Relaxed surfaces of LiF4Br (P4/nmm)

Miller indices refer to the conventional cell with roughly a = 7.0 Å, c = 3.9 Å. A slab's termination, or an adsorbate's site, needn't be the most stable one. Unless it was free, the lattice is the bulk crystal's, which may come from another functional.

A (001) slab (6 Br, 24 F and 6 Li atoms), relaxed in r2SCAN with the first 12 atoms held:
36
Lattice="6.8849 0 0 0 6.8849 0 0 0 24.6709" pbc="T T F"
F 5.164 0.183 11.278
F 5.164 3.259 11.278
F 0.183 5.164 11.278
F 3.259 5.164 11.278
Br 5.164 5.164 11.297
Li 5.164 1.721 12.335
Li 1.721 5.164 12.335
Br 1.721 1.721 13.374
F 3.626 1.721 13.392
F 6.702 1.721 13.392
F 1.721 3.626 13.392
F 1.721 6.702 13.392
F 5.164 0.187 7.021
F 5.164 3.255 7.021
F 0.187 5.164 7.021
F 3.255 5.164 7.021
Br 5.164 5.164 7.034
Li 5.164 1.721 8.095
Li 1.721 5.164 8.095
Br 1.721 1.721 9.127
F 3.626 1.721 9.147
F 6.701 1.721 9.147
F 1.721 3.626 9.147
F 1.721 6.701 9.147
F 5.164 0.184 15.524
F 5.164 3.259 15.524
F 0.184 5.164 15.524
F 3.259 5.164 15.524
Br 5.164 5.164 15.544
Li 5.164 1.721 16.576
Li 1.721 5.164 16.576
Br 1.721 1.721 17.637
F 3.63 1.721 17.65
F 6.698 1.721 17.65
F 1.721 3.63 17.65
F 1.721 6.698 17.65

A (102) slab (12 Br, 48 F and 12 Li atoms), relaxed in r2SCAN with the first 26 atoms held:
72
Lattice="6.8849 0 0 0 14.4103 0 0 0 26.3371" pbc="T T F"
F 5.164 13.489 11.09
F 1.721 5.931 11.188
Li 5.164 0.86 11.646
F 0.183 11.67 11.651
F 3.259 11.67 11.651
Br 5.164 11.675 11.669
F 1.721 2.992 12.095
F 5.164 9.85 12.213
Br 1.721 1.167 12.639
F 3.626 1.172 12.656
F 6.702 1.172 12.656
Li 1.721 11.981 12.661
F 5.164 6.91 13.119
F 1.721 13.763 13.218
F 0.183 5.091 13.681
F 3.259 5.091 13.681
Br 5.164 5.096 13.698
Li 5.164 8.692 13.676
F 1.721 10.823 14.125
F 5.164 3.271 14.242
Li 1.721 5.402 14.691
Br 1.721 8.998 14.668
F 3.626 9.003 14.686
F 6.702 9.003 14.686
F 5.164 0.332 15.149
F 1.721 7.184 15.247
F 1.721 1.694 7.598
F 5.164 8.217 8.222
F 0.185 10.119 8.229
F 3.257 10.119 8.229
Br 5.164 10.116 8.249
F 5.164 12.027 8.336
Br 1.721 0.068 8.382
F 3.63 0.109 8.369
F 6.697 0.109 8.369
Li 5.164 13.76 8.982
Li 1.721 10.865 9.06
F 5.164 5.52 9.282
F 1.721 12.675 9.285
F 0.181 3.679 9.669
F 3.262 3.679 9.669
Br 5.164 3.669 9.675
Li 5.164 7.293 9.852
F 5.164 1.784 10.089
Li 1.721 4.149 10.618
F 1.721 9.674 10.571
Br 1.721 7.807 10.813
F 3.632 7.81 10.81
F 6.695 7.81 10.81
F 0.19 12.863 15.527
F 3.252 12.863 15.527
Br 5.164 12.866 15.524
Li 5.164 2.114 15.719
F 5.164 10.999 15.766
F 1.721 4.478 16.248
Li 1.721 13.38 16.485
Br 1.721 2.593 16.662
F 3.623 2.583 16.668
F 6.704 2.583 16.668
F 1.721 0.743 17.055
F 5.164 7.998 17.052
Li 5.164 9.808 17.277
Li 1.721 6.913 17.355
F 0.188 6.154 17.968
F 3.254 6.154 17.968
Br 5.164 6.195 17.955
F 1.721 8.646 18.001
Br 1.721 10.557 18.088
F 3.628 10.554 18.108
F 6.7 10.554 18.108
F 1.721 12.456 18.115
F 5.164 4.569 18.739
